Relaxed structures: amorphous Sb27Ge16Se57

A learned potential made each cell by melting and quenching, and DFT then relaxed it at 0 K.

A cell of the glass, with its volume free (Ge16Sb26Se56), relaxed in r2SCAN+rVV10:
98
Lattice="14.3027 0 0 0 14.3027 0 0 0 14.3027" pbc="T T T"
Sb 9.811 12.114 0.096
Se 12.731 10.575 0.325
Sb 1.867 0.842 0.437
Se 8.599 1.759 0.448
Sb 4.746 4.334 0.479
Sb 4.804 9.816 0.452
Se 13.906 13.97 0.459
Sb 10.81 0.463 0.982
Sb 12.649 3.568 0.985
Se 10.715 7.627 1.126
Ge 0.542 11.744 1.065
Se 5.027 1.833 1.289
Se 0.24 7.187 1.433
Ge 12.441 6.103 1.902
Sb 7.963 6.098 2.128
Se 6.763 9.297 2.118
Se 0.594 3.356 2.339
Se 6.751 13.064 2.317
Sb 7.336 1.271 2.717
Se 3.464 7.405 2.705
Se 9.601 4.114 2.815
Se 2.493 14.256 2.927
Ge 1.922 9.577 2.999
Se 9.994 11.153 3.103
Se 10.205 0.719 3.539
Se 5.946 5.095 3.5
Sb 12.185 9.77 3.505
Se 14.072 11.657 3.504
Sb 3.663 2.228 3.935
Sb 5.372 8.508 4.164
Se 12.591 6.142 4.287
Se 3.797 10.644 4.501
Sb 13.725 2.475 4.561
Se 9.081 7.45 4.786
Sb 2.223 6.384 4.897
Se 0.667 8.477 4.945
Sb 10.844 12.827 4.923
Sb 0.654 14.147 4.881
Se 5.019 0.359 5.112
Sb 10.285 5.183 5.07
Ge 6.89 4.804 5.747
Se 1.668 2.162 5.891
Se 11.665 9.978 6.105
Se 8.059 2.337 6.187
Se 4.64 3.874 6.402
Se 8.791 13.032 6.392
Ge 2.433 9.764 6.545
Se 7.337 9.852 6.479
Ge 7.551 7.317 6.829
Se 3.635 7.49 6.795
Ge 13.523 11.478 6.946
Sb 5.777 1.667 7.28
Se 0.565 5.519 7.439
Se 12.806 1.883 7.558
Ge 9.408 11.024 7.732
Se 4.398 11.284 8.273
Se 1.431 13.426 8.283
Sb 9.113 3.167 8.503
Se 9.413 7.189 8.459
Se 11.936 12.869 8.521
Ge 13.882 3.685 8.652
Ge 6.427 10.098 8.683
Se 14.154 9.86 8.809
Sb 2.66 5.196 9.014
Se 9.185 0.728 9.178
Ge 13.744 0.241 9.431
Se 6.724 3.851 9.506
Se 5.823 8.03 9.695
Se 12.192 4.94 9.798
Se 7.935 11.395 9.841
Ge 1.203 11.597 9.797
Se 1.341 3.09 10.092
Se 2.05 7.309 10.389
Sb 12.087 11.182 10.539
Sb 7.983 6.844 10.592
Se 5.754 0.146 10.731
Sb 3.624 11.129 10.775
Sb 3.285 13.992 11.391
Ge 9.483 0.94 11.623
Se 14.127 12.352 11.623
Sb 6.472 2.446 11.748
Se 10.162 12.832 11.829
Se 11.903 1.503 11.921
Ge 12.198 3.823 11.866
Se 12.893 7.62 12.1
Se 9.138 8.628 12.209
Se 4.149 3.577 12.301
Se 10.28 4.787 12.947
Sb 2.561 6.899 12.893
Ge 10.765 7.155 13.072
Se 6.406 10.914 13.086
Se 14.125 4.134 13.238
Se 1.729 9.355 13.205
Se 5.026 7.624 13.328
Se 3.351 13.136 13.868
Ge 13.902 8.667 13.975
Sb 7.179 13.268 14.048
Se 7.195 4.785 14.216

A cell of the glass, with its volume free (Ge16Sb28Se58), relaxed in r2SCAN+rVV10:
102
Lattice="14.4304 0 0 0 14.4304 0 0 0 14.4304" pbc="T T T"
Ge 6.505 2 0.091
Se 8.524 12.252 0.194
Se 4.522 14.057 0.242
Sb 10.249 3.836 0.743
Ge 13.819 2.228 0.823
Sb 5.088 6.036 0.985
Sb 6.684 10.357 1.12
Se 13.866 10.566 1.18
Sb 11.429 9.683 1.38
Se 14.414 6.915 1.71
Se 4.395 8.434 1.694
Se 12.527 0.153 1.785
Se 1.578 1.661 1.918
Se 2.797 5.051 1.917
Ge 11.896 6.975 2.092
Se 8.889 1.327 2.185
Ge 8.307 13.458 2.173
Se 5.024 1.853 2.778
Se 12.872 3.495 2.805
Se 9.226 5.175 2.755
Ge 0.132 13.408 2.901
Se 2.517 10.932 3.038
Se 8.131 9.377 3.152
Se 6.304 12.799 3.233
Sb 0.312 9.53 3.395
Ge 4.061 3.844 3.517
Sb 0.133 5.265 3.727
Se 5.979 5.339 3.67
Ge 11.313 10.751 3.833
Se 9.966 12.842 3.892
Sb 7.44 2.585 4.147
Se 13.403 11.704 4.605
Se 0.004 0.801 4.786
Se 12.81 6.99 4.863
Sb 7.919 11.329 4.87
Sb 9.988 4.008 5.03
Sb 5.598 7.739 4.978
Ge 3.021 11.239 5.327
Se 2.734 3.211 5.381
Sb 11.862 1.229 5.53
Se 3.111 13.613 5.52
Sb 10.022 6.854 5.553
Se 7.597 0.519 5.808
Se 10.42 9.968 5.858
Se 5.169 10.441 6.015
Se 3.601 6.847 6.347
Se 6.535 4.09 6.688
Se 1.468 10.047 6.726
Sb 0.779 13.706 6.844
Se 7.46 7.234 6.943
Se 12.367 3.204 7.075
Sb 3.934 4.416 7.316
Ge 13.508 7.628 7.25
Ge 7.004 1.935 7.612
Se 0.395 5.6 7.572
Se 12.174 14.032 7.61
Sb 5.474 13.076 7.9
Se 11.036 6.77 8.049
Sb 7.785 9.546 8.196
Se 1.247 1.36 8.309
Se 4.879 1.221 8.394
Sb 3.409 9.718 8.544
Se 11.742 10.773 8.717
Ge 8.98 13.616 8.905
Sb 13.143 1.566 9.043
Se 8.904 1.819 9.002
Ge 10.294 8.886 9.046
Se 3.325 12.273 9.104
Ge 0.615 5.905 9.95
Se 6.923 12.7 10.018
Se 6.685 8.469 10.269
Se 5.71 4.565 10.486
Ge 3.622 6.056 10.486
Se 14.237 12.865 10.485
Sb 14.131 8.539 10.572
Se 12.846 5.058 10.697
Se 2.002 9.683 10.81
Se 2.133 4.155 10.953
Se 10.342 13.293 10.956
Sb 4.525 2.408 11.181
Sb 12.518 10.995 11.2
Se 10.337 8.334 11.364
Sb 8.529 3.461 11.483
Se 7.1 1.319 11.988
Sb 8.209 9.808 11.956
Se 10.913 2.522 12.213
Sb 3.711 12.904 12.428
Se 1.448 1.147 12.456
Se 4.411 6.925 12.794
Se 5.023 10.679 12.81
Ge 0.114 13.566 12.756
Se 14.282 7.853 13.049
Sb 9.926 0.258 13.087
Sb 13.631 5.308 13.151
Sb 3.157 8.996 13.669
Se 4.263 3.224 13.769
Se 1.643 12.024 13.754
Se 7.883 4.321 14.053
Se 11.249 6.069 14.069
Se 7.877 8.44 14.124
Sb 12.22 13.107 14.078
Ge 2.874 1.338 14.416

A cell of the glass, with its volume free (Ge16Sb26Se56), relaxed in r2SCAN+rVV10:
98
Lattice="14.2585 0 0 0 14.2585 0 0 0 14.2585" pbc="T T T"
Se 7.752 8.563 0.089
Se 3.891 8.934 0.378
Ge 13.251 11.968 0.457
Se 9.685 13.441 0.521
Se 4.995 2.219 0.679
Sb 1.474 10.981 0.731
Sb 5.704 7.127 0.86
Se 11.583 10.316 0.92
Se 11.565 2.476 0.953
Sb 7.557 0.736 1.401
Sb 3.243 0.439 1.623
Ge 8.158 11.614 1.757
Se 13.843 5.695 1.939
Ge 11.133 0.316 2.005
Se 1.333 2.2 1.986
Se 3.227 5.366 2.015
Sb 11.389 6.462 1.998
Se 13.29 13.61 2.206
Se 7.052 4.371 2.541
Se 0.412 9.278 2.532
Ge 4.766 3.656 2.562
Se 6.628 13.187 3.027
Sb 10.317 3.995 3.236
Sb 12.065 10.506 3.491
Se 7.761 7.938 3.672
Sb 5.014 10.004 3.667
Se 9.42 11.103 3.862
Se 3.09 11.817 3.854
Se 10.153 0.914 4.048
Ge 13.869 5.163 4.249
Se 4.332 2.106 4.342
Ge 1.953 2.36 4.278
Ge 1.752 9.924 4.393
Ge 7.259 5.791 4.482
Sb 11.266 7.88 4.533
Se 12.376 3.365 4.621
Se 3.375 8.298 4.908
Se 1.035 0.43 5.267
Se 1.62 4.456 5.293
Se 13.628 7.217 5.412
Se 5.214 5.489 5.584
Se 9.079 4.89 5.704
Sb 9.193 13.317 5.724
Ge 8.261 9.355 5.753
Se 6.219 10.796 5.791
Se 0.342 10.435 6.302
Sb 7.439 2.634 6.494
Se 11.588 12.611 6.49
Se 9.523 1.419 7.259
Ge 2.193 11.859 7.419
Ge 0.847 1.064 7.61
Se 5.742 0.133 7.666
Ge 1.264 8.353 7.678
Ge 5.997 5.894 7.801
Se 7.582 7.679 7.841
Se 13.038 2.13 7.861
Se 2.919 2.429 7.976
Se 8.554 11.619 8.315
Se 11.641 6.68 8.596
Se 6.877 3.876 8.716
Se 0.394 13.139 8.657
Se 4.05 6.841 8.795
Sb 5.588 9.334 8.753
Se 0.596 5.088 8.907
Sb 10.98 12.627 9.014
Se 2.518 10.042 9.244
Ge 7.104 13.256 9.271
Sb 3.948 0.258 9.675
Sb 2.992 4.413 9.771
Sb 13.804 7.419 9.791
Se 11.954 10.358 9.827
Ge 13.379 3.227 10.015
Sb 10.486 4.73 9.951
Se 8.439 0.665 10.348
Se 5.403 12.362 10.621
Sb 9.769 9.119 10.679
Se 0.956 1.836 11.018
Se 8.445 6.001 11.019
Sb 1.109 11.659 10.961
Se 6.103 8.581 11.184
Se 4.873 2.104 11.331
Ge 6.93 1.157 12.084
Se 9.032 11.23 12.074
Sb 11.88 4.687 12.449
Sb 3.034 7.948 12.374
Se 11.253 8.096 12.56
Se 12.977 13.049 12.561
Sb 10.608 2.085 12.789
Se 0.797 9.632 12.834
Se 5.006 5.744 12.872
Sb 6.691 10.489 12.879
Se 1.212 6.208 13.127
Se 8.138 2.892 13.243
Sb 0.086 0.971 13.295
Sb 9.582 6.24 13.339
Se 2.323 13.875 13.538
Se 6.402 13.722 13.668
Sb 2.912 4.39 13.775

A cell of the glass, with its volume free (Ge16Sb28Se58), relaxed in r2SCAN+rVV10:
102
Lattice="14.6019 0 0 0 14.6019 0 0 0 14.6019" pbc="T T T"
Se 7.064 2.13 0.11
Sb 4.755 3.357 0.165
Sb 5.883 12.724 0.401
Se 9.214 5.8 0.581
Sb 2.194 6.681 0.631
Se 14.483 7.945 0.745
Se 9.152 9.78 0.782
Ge 11.602 9.191 0.981
Sb 7.153 7.368 1.142
Se 5.058 10.356 1.058
Sb 1.63 13.607 1.079
Se 5.256 5.479 1.551
Se 4.268 14.214 1.794
Ge 10.797 6.965 2.137
Se 12.133 4.878 2.259
Se 1.355 4.303 2.431
Se 11.097 12.545 2.416
Sb 6.838 1.907 2.692
Se 7.312 12.574 2.699
Ge 9.231 10.993 2.829
Ge 0.412 8.728 2.905
Sb 3.336 11.061 2.881
Se 14.509 11.066 3.102
Se 2.758 8.593 3.393
Se 8.306 3.869 3.562
Ge 14.204 5.129 3.563
Sb 8.741 14.518 3.811
Se 9.236 7.031 4.149
Ge 12.404 11.587 4.16
Sb 10.751 3.199 4.342
Se 14.141 7.306 4.594
Se 0.969 1.039 4.713
Se 4.379 2.569 5.009
Se 11.583 9.544 4.983
Se 4.864 11.34 4.962
Sb 3.365 0.147 5.136
Sb 9.004 9.827 5.437
Se 6.782 0.049 5.628
Se 13.651 4.135 5.722
Se 13.158 13.282 5.67
Sb 10.839 5.748 5.808
Se 9.717 12.37 6.091
Se 3.115 5.87 6.239
Se 6.123 8.335 6.276
Se 9.972 1.625 6.492
Sb 7.59 2.62 6.469
Sb 5.691 5.82 6.515
Se 1.498 11.566 6.506
Ge 3.152 3.548 6.812
Sb 3.734 9.851 6.751
Sb 0.639 2.413 6.859
Sb 0.006 9.516 7.315
Se 9.004 5.13 7.594
Sb 8.156 13.59 7.682
Se 3.316 0.126 7.789
Se 9.554 9.058 7.998
Se 6.331 11.519 8.042
Sb 12.168 12.879 8.024
Ge 1.578 13.151 8.307
Se 6.64 1.825 8.846
Ge 4.786 3.39 8.806
Sb 7.167 9.013 8.848
Se 0.777 5.966 8.914
Se 13.072 10.656 9.024
Se 14.223 14.341 8.955
Se 5.62 5.602 9.131
Se 12.502 3.634 9.205
Ge 10.532 4.919 9.473
Sb 1.814 8.356 9.46
Se 11.58 7.027 9.831
Se 10.196 0.865 9.94
Se 2.364 11.882 10.124
Ge 13.479 5.602 10.279
Sb 9.365 12.082 10.38
Sb 5.315 12.631 10.354
Se 1.553 2.517 10.699
Ge 3.929 2.752 11.023
Se 8.683 9.729 11.211
Se 9.169 4.457 11.35
Se 4.975 10.362 11.505
Sb 8.424 1.898 11.604
Se 0.583 8.888 11.656
Se 7.543 13.326 11.736
Ge 11.272 0.168 11.941
Se 13.245 1.495 11.987
Se 11.408 12.402 12.013
Sb 0.578 12.761 12.02
Ge 1.791 0.612 12.138
Se 4.235 0.658 12.168
Se 4.995 4.429 12.385
Sb 2.793 7.742 12.48
Se 13.696 5.473 12.636
Sb 1.639 5.07 12.901
Ge 9.564 6.985 12.898
Ge 6.972 10.275 13.01
Se 6.695 7.751 13.216
Se 11.55 8.318 13.352
Se 9.918 1.023 13.662
Se 2.487 12.149 13.727
Se 1.502 1.491 14.47
Sb 13.419 1.303 14.561
Se 13.593 13.346 14.572

A cell of the glass, with its volume free (Ge16Sb26Se56), relaxed in r2SCAN+rVV10:
98
Lattice="14.3823 0 0 0 14.3823 0 0 0 14.3823" pbc="T T T"
Ge 12.452 0.555 0.124
Sb 1.174 3.028 0.126
Sb 12.16 9.031 1.028
Se 12.963 12.778 1.015
Ge 6.536 3.627 1.149
Ge 1.583 7.034 1.098
Ge 8.188 9.248 1.074
Sb 8.007 13.714 1.117
Sb 4.36 2.145 1.333
Se 8.81 6.886 1.474
Se 3.647 5.67 1.551
Se 11.539 2.041 1.723
Se 2.657 12.373 1.897
Se 5.57 14.194 1.878
Se 6.058 9.625 2.034
Se 10.095 10.278 2.055
Sb 0.85 10.508 2.116
Sb 11.877 6.446 2.374
Se 0.01 5.529 2.509
Se 0.739 1.336 2.822
Se 2.322 8.825 3.418
Se 9.063 14.178 3.435
Sb 12.201 12.85 3.517
Ge 7.278 3.897 3.575
Ge 1.735 13.728 3.604
Sb 12.741 1.319 3.907
Se 9.699 3.99 3.966
Sb 5.161 12.395 4.042
Sb 3.934 6.088 4.125
Se 6.521 6.052 4.298
Se 3.022 3.631 4.375
Se 12.505 8.341 4.407
Se 8.113 10.677 4.749
Se 0.163 12.314 4.707
Se 3.634 0.042 4.82
Sb 0.05 6.757 4.915
Se 6.825 2.383 5.449
Sb 7.57 13.167 5.41
Sb 2.942 10.613 5.642
Se 12.925 4.692 5.677
Ge 9.122 2.799 5.958
Se 10.456 0.76 6.244
Sb 10.889 6.169 6.302
Se 4.794 8.875 6.302
Ge 2.376 3.482 6.656
Ge 8.654 9.957 6.92
Se 10.995 10.308 6.925
Se 0.393 2.191 7.022
Se 7.992 7.688 7.093
Se 0.898 9.486 7.175
Se 2.082 5.709 7.347
Se 4.078 12.246 7.631
Sb 1.907 0.194 7.811
Se 9.706 4.208 7.761
Se 13.679 13.117 7.877
Se 3.919 2.22 7.984
Ge 5.314 10.3 8.128
Se 7.443 11.347 8.408
Se 5.544 5.421 8.503
Se 12.17 6.933 8.529
Ge 10.005 0.469 8.581
Se 7.741 1.092 8.724
Ge 0.394 11.096 8.782
Ge 11.448 9.149 8.942
Se 11.804 1.697 9.629
Sb 8.611 6.964 9.588
Se 10.291 12.778 9.631
Ge 1.958 5.274 9.688
Ge 5.962 7.149 10.144
Se 14.329 4.108 10.25
Se 4.667 9.208 10.165
Sb 4.311 3.944 10.262
Se 9.533 9.239 10.349
Se 13.096 10.252 10.317
Sb 2.496 11.787 10.339
Sb 12.686 13.568 10.334
Se 1.862 14.331 10.423
Se 1.412 7.468 10.453
Sb 7.786 2.651 10.794
Sb 13.863 6.223 11.699
Se 4.776 6.132 12.031
Sb 10.474 2.38 12.068
Se 8.453 5.588 12.432
Se 6.67 1.128 12.578
Se 10.778 14.287 12.871
Se 14.008 1.538 13.001
Se 11.079 8.603 13.101
Se 7.647 9.716 13.193
Se 4.613 12.075 13.231
Sb 1.961 12.172 13.168
Se 3.326 2.266 13.32
Se 1.396 5.456 13.351
Ge 10.118 6.555 13.818
Sb 5.098 9.61 13.883
Se 1.462 9.757 13.977
Sb 6.473 6.107 14.173
Se 11.767 5.015 14.31
Sb 8.335 1.991 14.38

A cell of the glass, with its volume free (Ge16Sb28Se58), relaxed in r2SCAN+rVV10:
102
Lattice="14.6324 0 0 0 14.6324 0 0 0 14.6324" pbc="T T T"
Ge 1.837 2.017 0.347
Ge 5.682 7.329 0.31
Se 12.592 10.234 0.323
Se 8.354 12.063 0.378
Se 13.961 6.433 0.545
Se 3.446 3.879 0.733
Se 3.37 7.656 0.705
Se 13.922 14.213 0.711
Sb 0.54 10.241 0.836
Se 3.266 14.622 0.924
Se 10.143 7.479 1.059
Ge 10.67 5.168 1.67
Se 8.619 3.837 1.979
Sb 10.258 12.612 2.143
Sb 1.052 12.95 2.168
Se 0.398 2.703 2.322
Sb 1.771 4.945 2.325
Sb 5.553 14.182 2.325
Se 6.865 7.488 2.379
Sb 6.323 4.974 2.92
Se 3.582 10.811 2.949
Se 11.587 2.03 3.346
Sb 3.623 8.229 3.255
Se 9.104 10.601 3.305
Se 8.842 14.532 3.372
Se 5.554 1.867 3.506
Sb 12.454 4.408 3.643
Se 1.021 8.267 3.571
Se 12.68 11.65 4.065
Ge 9.317 2.618 4.233
Sb 2.019 1.565 4.526
Se 11.791 7.863 4.532
Ge 11.086 10.077 4.536
Sb 14.302 14.344 4.493
Se 3.146 4.794 4.645
Sb 9.297 6.777 4.647
Sb 1.475 10.668 4.599
Se 5.059 13.164 4.787
Se 7.013 5.08 5.319
Se 10.617 4.682 5.528
Ge 5.4 0.722 5.621
Sb 8.53 13.496 5.772
Se 0.155 2.696 5.937
Ge 1.343 4.715 6.226
Se 14.443 6.499 6.17
Se 0.968 13.253 6.473
Se 2.773 9.701 6.666
Se 6.299 8.821 6.759
Se 10.059 10.317 6.786
Se 7.444 0.973 6.854
Se 3.56 1.402 6.862
Se 10.821 13.775 7.013
Se 13.893 9.669 7.22
Sb 8.695 7.835 7.309
Sb 11.539 1.576 7.663
Sb 3.993 6.458 7.903
Ge 11.759 9.282 8.145
Sb 13.736 12.328 8.068
Sb 5.676 4.111 8.21
Sb 3.069 11.69 8.307
Se 6.54 12.359 8.352
Se 2.141 4.629 8.462
Se 11.36 6.988 8.52
Sb 13.796 5.871 8.64
Se 7.917 5.459 8.741
Ge 6.229 10.031 8.822
Se 13.681 0.794 8.991
Sb 0.565 8.283 9.458
Se 0.919 11.85 9.875
Se 4.146 9.893 9.955
Sb 9.95 1.212 10.068
Se 11.507 10.565 10.095
Se 7.956 9.21 10.2
Se 6.037 1.045 10.324
Ge 7.045 6.958 10.468
Ge 6.384 13.368 10.533
Se 4.987 4.092 10.737
Sb 4.414 6.65 10.759
Se 10.387 3.586 11.03
Ge 12.402 0.685 11.08
Sb 13.603 9.66 11.407
Se 8.462 12.801 11.497
Se 0.145 4.171 11.697
Se 1.049 0.515 11.907
Se 4.582 12.791 11.974
Se 12.586 13.064 12.024
Se 1.386 7.548 12.068
Se 12.195 7.367 12.153
Sb 4.618 0.705 12.554
Ge 14.285 6.198 12.806
Sb 8.15 6.654 12.873
Sb 13.856 2.099 13.009
Ge 14.627 13.42 13.187
Sb 9.29 3.041 13.349
Se 6.727 8.799 13.418
Se 1.414 11.557 13.352
Ge 8.399 13.936 13.613
Se 10.321 0.683 13.942
Se 6.143 5.264 13.852
Se 6.689 0.875 14.19
Se 11.421 4.223 14.216
Ge 12.178 7.944 14.597
